Relaxed surfaces of Rh2FeGa (P21)

Miller indices refer to the conventional cell with roughly a = 4.8 Å, b = 4.8 Å, c = 4.8 Å, beta = 90.0°. A slab's termination, or an adsorbate's site, needn't be the most stable one. Unless it was free, the lattice is the bulk crystal's, which may come from another functional.

A (100) slab (4 Fe, 4 Ga and 8 Rh atoms, net moment 17 μB), relaxed in r2SCAN:
16
Lattice="4.7787 0 0 0 4.8439 0 0 0 22.4126" pbc="T T F"
Ga 0.524 4.105 7.258
Rh 2.876 3.158 7.361
Fe 2.786 0.709 8.053
Rh 0.421 1.661 8.053
Fe 1.923 3.153 9.568
Rh 4.318 4.149 9.602
Ga 4.324 1.709 10.401
Rh 1.941 0.731 10.459
Rh 2.928 3.153 11.953
Ga 0.545 4.131 12.011
Fe 2.946 0.731 12.845
Rh 0.551 1.727 12.811
Fe 2.083 3.131 14.36
Rh 4.448 4.083 14.359
Rh 1.993 0.736 15.051
Ga 4.345 1.683 15.155

A (100) slab with O added as an adsorbate (8 Fe, 8 Ga, 1 O and 16 Rh atoms, net moment 34.5 μB), relaxed in r2SCAN with the first 16 atoms held:
33
Lattice="4.7787 4.8439 0 -4.7787 4.8439 0 0 0 22.4126" pbc="T T F"
Ga 0.524 4.105 6.008
Ga 0.524 8.949 6.008
Rh -1.903 3.158 6.111
Rh 2.876 3.158 6.111
Rh 0.421 1.661 6.803
Fe -1.992 5.553 6.803
Fe 2.786 5.553 6.803
Rh 0.421 6.505 6.803
Fe -2.856 3.153 8.318
Fe 1.923 3.153 8.318
Rh -0.46 4.149 8.352
Rh -0.46 8.993 8.352
Ga -0.455 1.709 9.151
Rh -2.838 5.575 9.209
Rh 1.941 5.575 9.209
Ga -0.455 6.553 9.151
Rh 2.925 3.123 10.727
Rh -1.858 3.155 10.69
Ga 0.549 8.95 10.706
Ga 0.554 4.124 10.764
Rh 0.544 1.735 11.558
Fe -1.879 5.568 11.627
Fe 2.918 5.582 11.574
Rh 0.51 6.545 11.609
Rh -0.321 8.974 12.985
Fe -2.709 3.14 13.085
Rh -0.355 4.13 13.089
Fe 2.082 3.128 13.257
Rh -2.929 5.462 13.825
Rh 2.01 5.571 13.829
Ga -0.489 1.732 13.862
Ga -0.265 6.557 14.037
O -1.92 7.036 14.739

A (100) slab with O added as an adsorbate (8 Fe, 8 Ga, 1 O and 16 Rh atoms, net moment 33.7 μB), relaxed in r2SCAN with the first 16 atoms held:
33
Lattice="4.7787 4.8439 0 -4.7787 4.8439 0 0 0 22.4126" pbc="T T F"
Ga 0.524 4.105 6.008
Ga 0.524 8.949 6.008
Rh -1.903 3.158 6.111
Rh 2.876 3.158 6.111
Rh 0.421 1.661 6.803
Fe -1.992 5.553 6.803
Fe 2.786 5.553 6.803
Rh 0.421 6.505 6.803
Fe -2.856 3.153 8.318
Fe 1.923 3.153 8.318
Rh -0.46 4.149 8.352
Rh -0.46 8.993 8.352
Ga -0.455 1.709 9.151
Rh -2.838 5.575 9.209
Rh 1.941 5.575 9.209
Ga -0.455 6.553 9.151
Rh -1.837 3.141 10.715
Rh 2.91 3.15 10.707
Ga 0.544 8.969 10.733
Ga 0.537 4.126 10.788
Rh 0.533 6.576 11.541
Rh 0.539 1.715 11.576
Fe -1.844 5.573 11.603
Fe 2.922 5.566 11.592
Fe -2.731 3.139 13.096
Rh -0.33 8.919 13.057
Fe 2.105 3.071 13.195
Rh -0.402 4.034 13.15
Rh -2.832 5.553 13.817
Rh 1.94 5.66 13.83
Ga -0.506 1.613 13.889
Ga -0.495 6.559 13.876
O 1.161 3.946 14.532

A (100) slab (8 Fe, 8 Ga and 16 Rh atoms, net moment 34.4 μB), relaxed in r2SCAN with the first 16 atoms held:
32
Lattice="4.7787 4.8439 0 -4.7787 4.8439 0 0 0 22.4126" pbc="T T F"
Ga 0.524 4.105 6.008
Ga 0.524 8.949 6.008
Rh -1.903 3.158 6.111
Rh 2.876 3.158 6.111
Rh 0.421 1.661 6.803
Fe -1.992 5.553 6.803
Fe 2.786 5.553 6.803
Rh 0.421 6.505 6.803
Fe -2.856 3.153 8.318
Fe 1.923 3.153 8.318
Rh -0.46 4.149 8.352
Rh -0.46 8.993 8.352
Ga -0.455 1.709 9.151
Rh -2.838 5.575 9.209
Rh 1.941 5.575 9.209
Ga -0.455 6.553 9.151
Rh 2.928 3.148 10.708
Rh -1.853 3.15 10.705
Ga 0.544 4.127 10.758
Ga 0.544 8.97 10.755
Rh 0.55 1.725 11.565
Fe -1.838 5.573 11.598
Fe 2.941 5.574 11.597
Rh 0.549 6.566 11.567
Fe -2.702 3.133 13.112
Fe 2.078 3.133 13.115
Rh -0.337 4.086 13.104
Rh -0.335 8.931 13.102
Rh -2.791 5.579 13.808
Rh 1.989 5.581 13.805
Ga -0.439 1.686 13.904
Ga -0.444 6.53 13.904
